Relaxed crystal structures

ScZrTe2 (P-3m1), relaxed in r2SCAN+rVV10:
{"group": "P-3m1", "cell": {"a": 3.855, "c": 7.591}, "sites": [["Zr", "1a", 0, 0, 0], ["Sc", "1b", 0, 0, 0.5], ["Te", "2d", "1/3", "2/3", 0.2527]]}

ZrTiTe2 (P-3m1), relaxed in r2SCAN+rVV10:
{"group": "P-3m1", "cell": {"a": 3.82, "c": 7.356}, "sites": [["Zr", "1a", 0, 0, 0], ["Ti", "1b", 0, 0, 0.5], ["Te", "2d", "1/3", "2/3", 0.2611]]}

ZrTe (P63/mmc), relaxed in r2SCAN+rVV10:
{"group": "P6_3/mmc", "cell": {"a": 3.761, "c": 15.618}, "sites": [["Zr", "2a", 0, 0, 0], ["Zr", "2b", 0, 0, 0.25], ["Te", "4f", "1/3", "2/3", 0.1255]]}

Zr4TiTe4 (I4/m), relaxed in r2SCAN+rVV10:
{"group": "I4/m", "cell": {"a": 10.62, "c": 3.902}, "sites": [["Ti", "2a", 0, 0, 0], ["Zr", "8h", 0.312, 0.3711, 0], ["Te", "8h", 0.0524, 0.2798, 0]]}

Zr4TiTe4 (I4/m), relaxed in LDA:
{"group": "I4/m", "cell": {"a": 10.467, "c": 3.813}, "sites": [["Ti", "2a", 0, 0, 0], ["Zr", "8h", 0.3121, 0.3708, 0], ["Te", "8h", 0.0517, 0.2813, 0]]}
